Relaxed point defects in La5B4N9 (Pbcm)

Each is one defect in a periodic cell, named by the atoms that it adds and removes. Nearby atoms may have rearranged, and its site needn't be the most stable one. Unless it was free, the lattice is the bulk crystal's, which may come from another functional.

La in place of one N atom (B32La41N71, charge +2), relaxed in r2SCAN:
144
Lattice="-9.8044 0 7.7039 -9.8044 0 -7.7039 0 -12.6324 0" pbc="T T T"
La -9.847 -3.219 -7.648
La -9.819 -12.574 -5.771
N -8.016 -10.768 -5.781
N -11.381 -10.425 -5.759
B -7.455 -9.402 -5.769
N -8.416 -8.278 -5.779
La -9.834 -6.283 -5.796
N -11.558 -4.395 -5.79
B -12.214 -3.066 -5.773
N -11.348 -1.857 -5.779
N -8.314 -3.995 -5.728
B -12.032 -11.038 -4.562
B -7.63 -4.675 -4.575
N -13.5 -11.134 -4.466
N -6.141 -4.614 -4.493
N -11.232 -7.414 -4.195
N -8.47 -1.111 -4.116
La -9.723 -9.51 -3.871
La -13.204 -5.247 -3.927
La -9.952 -3.205 -3.865
La -6.394 -11.471 -3.833
La -6.536 -7.354 -3.826
La -13.202 -1.092 -3.818
N -11.208 -11.618 -3.562
N -8.408 -5.347 -3.603
B -12.034 -7.983 -3.18
N -13.509 -7.877 -3.224
N -6.191 -1.425 -3.159
B -7.646 -1.591 -3.048
La -16.309 -4.233 -2.103
La -13.388 -10.39 -1.988
N -15.785 -9.779 -2.007
N -11.341 -8.655 -2.023
B -4.282 -7.331 -2.012
La -9.706 -6.433 -1.98
N -5.271 -6.294 -1.983
N -11.289 -4.478 -2
N -4.594 -12.621 -1.881
N -8.266 -10.799 -1.909
La -3.531 -10.346 -1.901
N -5.953 -9.741 -1.914
B -7.401 -9.588 -1.917
N -8.067 -8.267 -1.929
B -14.057 -7.488 -1.908
La -6.262 -4.029 -1.922
N -13.644 -3.511 -1.907
N -3.841 -3.422 -1.948
B -12.192 -3.29 -1.9
N -8.264 -2.21 -1.868
N -11.568 -1.945 -1.858
B -15.326 -1.168 -1.863
B -5.575 -1.037 -1.884
La -9.844 -0.071 -1.921
N -14.965 -6.371 -1.828
N -14.391 -0.074 -1.847
B -11.955 -8.172 -0.791
B -2.246 -7.908 -0.784
N -13.428 -8.048 -0.673
N -3.715 -7.797 -0.723
B -17.386 -1.69 -0.678
B -7.583 -1.619 -0.669
N -15.904 -1.676 -0.582
N -6.112 -1.53 -0.604
N -1.415 -11.54 -0.289
N -17.993 -5.309 -0.261
N -8.428 -5.251 -0.324
N -11.217 -11.577 -0.247
La -12.713 -5.739 -0.158
La -6.381 -7.398 -0.056
La -16.242 -11.526 0.033
La -19.532 -9.475 -0.004
La -9.618 -9.538 0.02
La -3.38 -5.24 -0.018
La -9.906 -3.15 -0.004
La -3.386 -1.095 -0.011
La -12.993 -0.784 0.006
La -6.381 -11.555 0.05
La -16.295 -7.354 0.052
N -11.139 -7.561 0.23
N -1.428 -7.402 0.266
La -14.498 -3.552 0.345
N -18.186 -1.109 0.347
N -8.392 -1.075 0.354
N -6.132 -4.802 0.621
N -3.704 -11.104 0.662
N -13.479 -11.037 0.674
B -2.237 -11.009 0.739
B -7.601 -4.709 0.693
B -12.004 -10.943 0.762
B -17.273 -4.807 0.926
N -14.571 -5.941 1.48
N -11.677 -4.376 1.705
N -15.046 -12.543 1.929
N -8.049 -10.693 1.943
B -7.387 -9.37 1.936
N -5.942 -9.198 1.928
La -13.389 -8.634 1.94
La -3.512 -8.56 1.889
N -8.261 -8.162 1.939
La -9.794 -6.293 1.93
N -4.575 -6.309 1.892
B -15.831 -5.292 1.857
B -5.567 -5.274 1.896
N -8.265 -4.13 1.904
B -12.139 -2.99 1.945
La -6.267 -2.268 1.935
La -9.71 -12.565 1.98
N -5.225 -12.631 1.956
B -4.262 -11.563 1.951
B -14.072 -11.502 1.955
N -11.361 -10.368 1.96
N -15.814 -9.114 1.952
N -3.859 -2.895 1.979
N -11.206 -1.864 1.961
La -16.441 -2.003 2.131
N -13.573 -2.716 2.215
B -7.619 -4.716 3.091
N -13.501 -11.037 3.237
B -12.021 -10.978 3.159
N -6.154 -4.865 3.188
N -11.204 -7.375 3.476
N -8.384 -1.084 3.607
La -13.375 -5.109 3.66
La -6.444 -11.602 3.842
La -9.72 -9.449 3.877
La -6.367 -7.512 3.89
La -9.913 -3.13 3.907
La -13.17 -1.019 3.958
N -11.214 -11.535 4.181
N -8.43 -5.184 4.17
N -13.526 -7.737 4.387
B -12.052 -7.87 4.496
N -6.102 -1.579 4.546
B -7.57 -1.646 4.624
N -11.41 -8.481 5.705
N -8.092 -8.272 5.698
N -8.295 -10.801 5.844
B -7.432 -9.595 5.757
La -9.752 -6.375 5.806
N -11.309 -4.459 5.799
B -12.191 -3.262 5.779
N -8.243 -2.261 5.818
N -11.538 -1.928 5.791
La -9.861 -0.064 5.815

One N vacancy (B64La80N143, charge +3), relaxed in r2SCAN:
287
Lattice="9.8044 -12.6324 0 9.8044 12.6324 0 9.8044 0 15.4078" pbc="T T T"
La 6.372 -5.233 0
La 13.188 1.085 0.032
La 9.896 3.153 0.008
La 6.448 7.436 0.023
N 8.45 -7.477 0.328
N 1.4 -1.053 0.285
N 11.206 -1.086 0.306
N 8.394 5.216 0.329
N 13.501 -4.804 0.637
N 15.915 1.515 0.638
N 6.061 1.552 0.641
N 13.503 7.853 0.637
B 12.03 -4.735 0.743
B 7.538 1.64 0.727
B 17.378 1.612 0.717
B 12.034 7.959 0.724
N 11.391 -10.4 1.926
B 12.44 -9.569 1.926
N 13.508 -8.783 1.924
La 9.622 -6.161 1.925
N 15.129 -6.221 1.926
B 14.096 -5.227 1.926
N 8.065 -4.414 1.926
N 11.373 -4.093 1.926
B 7.433 -3.055 1.926
B 17.231 -3.022 1.926
N 15.782 -2.85 1.929
N 5.993 -2.846 1.929
La 3.543 -2.243 1.926
La 13.336 -2.247 1.926
N 8.34 -1.887 1.924
N 18.111 -1.819 1.926
N 14.37 0.024 1.927
La 19.635 0.031 1.926
N 4.445 0.113 1.926
La 9.853 0.068 1.927
B 5.482 1.116 1.926
B 15.347 1.075 1.926
N 11.535 1.942 1.926
N 8.199 2.238 1.926
N 18.046 2.163 1.925
B 12.193 3.271 1.926
N 13.644 3.445 1.924
La 16.076 4.057 1.926
La 6.381 4.194 1.927
N 11.317 4.474 1.925
N 15.031 6.34 1.926
La 9.774 6.391 1.926
B 14.06 7.399 1.925
N 8.085 8.283 1.924
N 11.387 8.567 1.926
B 12.031 -4.735 3.109
B 7.538 1.64 3.125
B 17.379 1.613 3.135
B 12.034 7.96 3.128
N 13.502 -4.805 3.215
N 15.915 1.516 3.214
N 6.062 1.551 3.212
N 13.503 7.854 3.213
N 8.452 -7.477 3.522
N 11.204 -1.086 3.547
N 8.395 5.215 3.521
N 21.009 -1.054 3.566
La 16.251 -5.195 3.829
La 13.188 1.084 3.823
La 9.896 3.153 3.842
La 9.732 -3.155 3.865
La 19.514 -3.157 3.86
La 6.459 -1.088 3.903
La 16.207 -1.072 3.89
La 13.192 5.237 3.872
La 16.172 7.404 3.851
La 3.44 0.967 3.994
La 19.646 3.062 3.997
La 13.234 -7.309 4.053
N 11.204 -5.369 4.078
N 8.357 1.078 4.145
N 11.208 7.416 4.147
N 18.195 1.105 4.194
N 15.93 -7.808 4.513
N 13.499 -1.524 4.49
N 15.952 4.808 4.482
N 13.485 11.087 4.504
B 12.029 -1.627 4.568
B 7.593 4.7 4.576
B 17.412 4.674 4.565
B 12.012 10.998 4.585
N 8.062 -1.931 5.744
N 13.653 -9.783 5.782
B 12.207 -9.588 5.784
N 11.564 -8.253 5.775
B 15.392 -7.384 5.816
La 9.858 -6.387 5.791
N 14.413 -6.324 5.832
N 8.298 -4.466 5.757
N 18.105 -4.456 5.767
La 13.381 -4.018 5.812
N 15.775 -3.44 5.807
B 7.416 -3.268 5.761
B 17.225 -3.258 5.789
N 11.375 -2.244 5.762
N 21.171 -2.228 5.786
N 17.866 -1.927 5.783
B 14.056 -1.075 5.781
La 9.753 -0.055 5.769
La 19.552 -0.088 5.816
N 5.204 -0.031 5.765
N 15.028 -0.02 5.79
N 21.118 1.848 5.783
N 11.315 1.857 5.757
La 6.298 2.257 5.79
La 16.066 2.252 5.792
N 13.648 2.869 5.778
B 12.199 3.054 5.765
N 8.253 4.099 5.769
N 18.052 4.084 5.78
N 11.559 4.389 5.765
B 15.375 5.241 5.769
La 9.869 6.259 5.775
N 14.401 6.297 5.762
La 13.318 8.558 5.789
N 15.77 9.193 5.771
B 14.063 11.516 5.795
B 17.419 -7.942 6.984
B 12.015 -1.633 6.97
B 21.829 -1.635 6.993
B 17.4 4.681 6.985
N 15.951 -7.849 7.087
N 13.485 -1.531 7.062
N 15.932 4.792 7.058
N 13.495 11.085 7.08
N 11.208 -5.218 7.396
N 8.408 1.103 7.381
N 18.232 1.084 7.422
N 11.205 7.414 7.395
La 9.706 -3.161 7.701
La 19.513 -3.163 7.719
La 6.416 -1.083 7.687
La 16.219 -1.079 7.687
La 13.194 1.073 7.716
La 9.919 3.16 7.689
La 13.21 5.229 7.656
La 16.218 7.399 7.731
La 13.206 -7.378 7.752
La 16.24 -5.232 7.751
La 23.009 1.085 7.772
La 19.72 3.151 7.754
N 18.248 -7.402 7.998
N 11.186 -1.088 7.981
N 21.008 -1.094 8.016
N 18.224 5.209 8.012
N 15.927 -11.117 8.342
N 15.935 1.531 8.342
N 13.495 7.841 8.335
N 13.496 -4.78 8.351
B 12.024 -4.681 8.427
B 7.592 1.631 8.417
B 17.403 1.627 8.436
B 12.026 7.944 8.424
B 15.366 -11.552 9.634
N 13.659 -9.185 9.627
La 16.095 -8.569 9.634
N 15.029 -6.292 9.629
La 19.569 -6.252 9.628
B 14.061 -5.228 9.638
N 17.865 -4.383 9.639
N 11.373 -4.091 9.632
N 21.177 -4.093 9.628
B 17.218 -3.048 9.643
N 15.769 -2.866 9.644
La 13.339 -2.256 9.629
La 23.142 -2.257 9.631
N 8.294 -1.85 9.608
N 14.389 0.025 9.617
N 24.195 0.023 9.641
La 9.857 0.06 9.613
La 19.661 0.058 9.645
B 15.365 1.082 9.624
N 11.561 1.936 9.616
N 21.366 1.934 9.642
N 8.246 2.227 9.617
N 18.052 2.226 9.642
B 12.212 3.268 9.616
B 22.015 3.267 9.641
N 13.66 3.449 9.626
La 16.097 4.063 9.622
N 11.334 4.469 9.622
N 21.137 4.468 9.638
N 15.029 6.339 9.63
La 19.57 6.381 9.631
B 14.062 7.404 9.622
N 17.865 8.249 9.621
B 17.218 9.584 9.617
N 15.77 9.764 9.615
N 18.097 -1.849 9.651
B 17.402 -11.005 10.822
B 12.026 -4.688 10.836
B 21.828 -4.682 10.833
B 17.396 1.63 10.841
N 15.934 -11.102 10.916
N 13.494 -4.792 10.925
N 15.927 1.516 10.917
N 13.495 7.851 10.909
N 18.223 -7.424 11.246
N 11.203 -1.092 11.244
N 20.99 -1.09 11.278
N 18.249 5.23 11.261
La 16.217 -5.235 11.53
La 13.199 1.083 11.486
La 23.001 1.072 11.542
La 9.915 3.153 11.503
La 13.208 5.254 11.507
La 16.242 7.398 11.509
La 19.514 9.468 11.542
La 13.206 -7.404 11.601
La 19.509 -3.162 11.56
La 16.223 -1.079 11.573
La 26.027 -1.077 11.572
La 19.724 3.158 11.568
N 8.426 1.084 11.836
N 21.012 -5.22 11.863
N 18.212 1.099 11.875
N 21.008 7.412 11.864
N 15.932 -7.84 12.199
N 13.495 -1.545 12.18
N 23.289 -1.532 12.198
N 15.951 4.783 12.172
B 17.399 -7.952 12.274
B 12.025 -1.634 12.267
B 21.82 -1.633 12.29
B 17.419 4.689 12.275
La 23.187 -4.018 13.448
La 9.747 -0.087 13.443
B 15.392 5.248 13.443
N 14.414 6.307 13.426
N 18.052 -8.55 13.478
N 21.367 -8.253 13.483
B 15.373 -7.393 13.488
La 19.663 -6.388 13.47
N 14.398 -6.337 13.495
N 18.103 -4.466 13.5
La 13.322 -4.074 13.472
N 15.771 -3.442 13.494
B 17.22 -3.268 13.499
N 11.366 -2.229 13.474
N 21.18 -2.244 13.498
N 17.866 -1.931 13.514
B 14.063 -1.115 13.464
B 23.86 -1.076 13.478
La 19.56 -0.054 13.491
N 15.009 -0.03 13.495
N 24.833 -0.021 13.469
N 11.312 1.849 13.476
N 21.12 1.857 13.503
La 16.099 2.257 13.468
La 25.87 2.251 13.467
N 13.652 2.85 13.475
N 23.453 2.868 13.476
B 12.206 3.045 13.475
B 22.004 3.053 13.493
N 18.058 4.098 13.49
N 21.363 4.389 13.495
La 19.672 6.26 13.484
N 18.106 8.177 13.491
N 15.776 9.191 13.452
B 17.226 9.375 13.471
N 17.867 10.706 13.477
B 17.411 -7.96 14.693
B 12.012 -1.633 14.675
B 21.834 -1.627 14.693
B 17.397 4.699 14.682
N 15.93 4.823 14.747
N 15.951 -7.825 14.775
N 13.485 -1.544 14.756
N 23.304 -1.524 14.77
N 18.16 1.078 15.115
N 27.998 1.104 15.065
N 21.012 7.413 15.113
La 23.039 -7.311 15.205
N 21.007 -5.368 15.181
La 19.644 -9.572 15.263
La 13.242 0.969 15.267
La 19.536 -3.153 15.394
La 16.263 -1.088 15.358
La 26.01 -1.071 15.368
La 22.992 5.236 15.387
La 19.515 9.473 15.399

One N vacancy (B64La80N143, charge -3), relaxed in r2SCAN:
287
Lattice="9.8044 -12.6324 0 9.8044 12.6324 0 9.8044 0 15.4078" pbc="T T T"
La 9.917 -9.48 0.005
La 6.422 -5.23 0.025
La 9.683 -3.163 0.015
La 3.369 1.094 0.04
La 13.184 1.063 0.04
La 9.908 3.155 0
La 9.684 9.475 0.004
La 6.365 7.404 0.07
N 8.375 -7.446 0.317
N 1.39 -1.106 0.31
N 11.198 -1.083 0.309
N 8.412 5.215 0.306
N 6.122 1.511 0.636
N 15.912 1.515 0.643
N 13.486 7.838 0.636
N 13.457 -4.812 0.686
B 7.589 1.626 0.714
B 17.383 1.624 0.718
B 12.017 7.949 0.716
B 11.978 -4.72 0.777
N 11.534 -10.719 1.926
B 12.194 -9.382 1.908
N 11.326 -8.168 1.908
La 9.755 -6.265 1.886
N 8.041 -4.39 1.879
B 17.198 -3.059 1.938
B 7.41 -3.045 1.905
N 5.955 -2.85 1.947
La 3.528 -2.242 1.933
N 18.075 -1.853 1.937
N 8.296 -1.845 1.899
N 4.564 0.029 1.922
N 14.377 0.014 1.934
La 9.855 0.061 1.94
La 19.653 0.067 1.934
B 5.549 1.074 1.923
B 15.35 1.075 1.935
N 11.562 1.944 1.918
N 8.242 2.212 1.92
N 18.042 2.211 1.919
B 12.207 3.279 1.917
N 3.851 3.417 1.877
N 13.654 3.471 1.901
La 6.271 4.055 1.92
La 16.094 4.071 1.924
N 11.322 4.477 1.915
La 9.749 6.38 1.926
N 15.04 6.351 1.924
B 14.058 7.4 1.925
N 8.051 8.241 1.926
N 11.363 8.536 1.921
N 14.997 -6.335 1.962
B 13.985 -5.304 1.975
N 11.322 -4.17 1.988
N 15.746 -2.894 1.951
La 13.283 -2.289 1.987
B 7.587 1.632 3.129
B 17.394 1.637 3.133
B 12.014 7.948 3.127
N 6.118 1.523 3.207
N 15.922 1.524 3.215
N 13.481 7.837 3.209
N 13.402 -4.896 3.255
B 11.993 -4.445 3.305
N 8.378 -7.398 3.532
N 11.208 11.518 3.535
N 11.262 -0.974 3.569
N 8.439 5.205 3.55
La 9.959 -9.445 3.839
La 13.258 -7.486 3.834
La 6.476 -5.225 3.803
La 16.206 -5.235 3.833
La 9.737 -3.124 3.83
La 13.163 1.042 3.831
La 3.374 1.101 3.819
La 19.5 -3.153 3.857
La 6.434 -1.102 3.886
La 16.212 -1.094 3.889
La 9.923 3.154 3.853
La 13.211 5.242 3.871
N 8.403 1.113 4.167
N 18.21 1.114 4.169
N 11.193 7.418 4.157
N 15.952 -7.849 4.498
N 13.523 -1.522 4.514
N 15.906 4.77 4.49
N 13.495 11.111 4.493
B 12.041 -1.65 4.562
B 7.613 4.679 4.578
B 17.382 4.686 4.561
B 12.026 11 4.573
La 13.329 -3.992 5.704
N 15.78 -3.436 5.736
N 15.783 9.17 5.741
N 13.657 -9.748 5.761
B 12.198 -9.571 5.776
N 11.53 -8.239 5.811
B 15.381 -7.393 5.781
La 9.836 -6.393 5.762
N 14.413 -6.337 5.778
N 8.322 -4.469 5.763
N 18.103 -4.465 5.784
B 7.434 -3.268 5.779
B 17.227 -3.261 5.774
N 21.181 -2.218 5.781
N 11.376 -2.149 5.805
N 8.064 -1.924 5.824
N 17.878 -1.928 5.797
B 14.073 -1.058 5.795
La 9.761 -0.062 5.771
N 5.237 -0.021 5.776
N 15.058 -0.012 5.791
La 19.559 -0.046 5.772
N 21.129 1.848 5.789
N 11.315 1.866 5.801
La 6.278 2.252 5.767
La 16.089 2.25 5.764
N 13.653 2.861 5.803
B 12.207 3.056 5.788
N 8.261 4.091 5.787
N 18.051 4.119 5.773
N 11.568 4.397 5.777
B 15.353 5.233 5.775
La 9.866 6.256 5.78
N 14.379 6.29 5.779
La 13.366 8.575 5.765
B 14.061 11.562 5.777
B 17.411 -7.947 6.988
B 12.029 -1.593 7.003
B 21.832 -1.629 6.985
B 17.393 4.705 6.973
N 15.944 -7.842 7.07
N 13.505 -1.49 7.083
N 15.925 4.797 7.062
N 13.498 11.116 7.065
N 11.215 -5.194 7.318
N 8.403 1.096 7.404
N 18.205 1.105 7.395
N 11.199 7.41 7.411
La 13.181 -7.377 7.633
La 16.185 -5.219 7.707
La 19.503 -3.151 7.703
La 9.699 -3.144 7.683
La 6.43 -1.075 7.675
La 16.231 -1.059 7.685
La 13.206 1.101 7.743
La 23.003 1.106 7.725
La 9.912 3.153 7.709
La 19.733 3.173 7.691
La 13.193 5.251 7.673
La 16.243 7.404 7.732
N 18.231 -7.417 8.017
N 21.013 -1.105 8.021
N 18.209 5.264 7.991
N 11.225 -1.088 8.061
N 15.919 -11.104 8.348
N 13.49 -4.788 8.325
N 13.491 7.849 8.346
B 12.024 -4.68 8.376
N 15.924 1.538 8.354
B 7.584 1.633 8.429
B 17.394 1.645 8.426
B 12.022 7.951 8.432
B 15.349 -11.546 9.634
N 13.647 -9.163 9.611
La 16.074 -8.556 9.615
N 15.032 -6.274 9.624
La 19.552 -6.247 9.631
B 14.048 -5.227 9.616
N 17.857 -4.373 9.631
N 11.358 -4.117 9.592
N 21.177 -4.09 9.641
B 17.212 -3.038 9.627
N 15.761 -2.851 9.628
La 13.319 -2.236 9.623
La 23.136 -2.239 9.631
N 18.095 -1.839 9.631
N 14.388 0.038 9.647
N 24.17 0.039 9.636
La 9.859 0.067 9.635
La 19.668 0.073 9.625
B 15.362 1.095 9.642
N 11.556 1.944 9.642
N 21.358 1.943 9.634
N 8.234 2.23 9.634
N 18.049 2.239 9.629
B 12.201 3.28 9.638
B 22.003 3.281 9.624
N 13.651 3.467 9.626
La 16.077 4.078 9.626
N 11.318 4.477 9.638
N 21.114 4.476 9.635
N 15.047 6.357 9.624
La 19.55 6.387 9.619
B 14.063 7.406 9.63
N 17.853 8.255 9.645
B 17.212 9.594 9.637
N 15.763 9.786 9.64
N 8.294 -1.843 9.651
B 17.388 -10.998 10.837
B 12.006 -4.688 10.808
B 21.832 -4.683 10.844
B 17.4 1.642 10.834
N 15.919 -11.108 10.921
N 13.475 -4.784 10.901
N 15.93 1.543 10.926
N 13.496 7.841 10.921
N 18.206 -7.405 11.243
N 18.204 5.225 11.241
N 11.194 -1.099 11.254
N 21.007 -1.082 11.254
La 16.219 -5.234 11.518
La 13.19 1.081 11.539
La 22.988 1.079 11.532
La 16.206 7.402 11.542
La 13.186 -7.392 11.565
La 19.503 -3.155 11.562
La 16.22 -1.076 11.581
La 26.025 -1.071 11.588
La 9.908 3.165 11.561
La 19.714 3.166 11.552
La 13.186 5.239 11.594
La 19.491 9.477 11.556
N 20.99 7.417 11.843
N 21.016 -5.217 11.877
N 8.401 1.094 11.864
N 18.225 1.1 11.853
N 15.916 -7.837 12.18
N 13.482 -1.526 12.196
N 23.291 -1.53 12.196
N 15.916 4.809 12.2
B 17.384 -7.944 12.268
B 12.013 -1.633 12.281
B 21.822 -1.628 12.281
B 17.385 4.696 12.274
N 21.344 -8.255 13.443
N 18.032 -8.54 13.471
B 15.345 -7.398 13.466
La 19.655 -6.378 13.49
N 14.368 -6.342 13.463
N 18.088 -4.47 13.456
La 13.334 -4.064 13.472
La 23.107 -4.077 13.52
N 15.758 -3.448 13.47
B 17.21 -3.268 13.47
N 11.363 -2.228 13.484
N 21.168 -2.22 13.484
N 17.857 -1.932 13.451
B 14.051 -1.081 13.482
B 23.855 -1.091 13.485
La 9.742 -0.064 13.491
La 19.556 -0.062 13.483
N 15.028 -0.027 13.476
N 24.832 -0.036 13.487
N 11.314 1.841 13.482
N 21.115 1.851 13.482
La 25.881 2.242 13.49
La 16.075 2.252 13.488
N 13.645 2.865 13.473
N 23.449 2.853 13.476
B 12.192 3.044 13.472
B 22.002 3.047 13.477
N 18.04 4.103 13.476
N 21.356 4.384 13.477
B 15.349 5.244 13.492
N 14.367 6.293 13.498
La 19.656 6.26 13.479
N 18.082 8.159 13.477
N 15.749 9.175 13.518
B 17.199 9.358 13.496
N 17.85 10.691 13.483
B 17.374 -7.962 14.679
B 12.016 -1.636 14.691
B 21.82 -1.633 14.695
B 17.392 4.693 14.685
N 15.904 -7.847 14.752
N 13.486 -1.529 14.768
N 23.288 -1.534 14.772
N 15.923 4.797 14.773
N 20.982 -5.233 15.119
N 18.208 1.113 15.08
N 27.997 1.092 15.088
N 20.999 7.42 15.092
La 22.967 -7.426 15.389
La 16.213 -1.095 15.377
La 25.987 -1.099 15.401
La 23.001 5.237 15.376
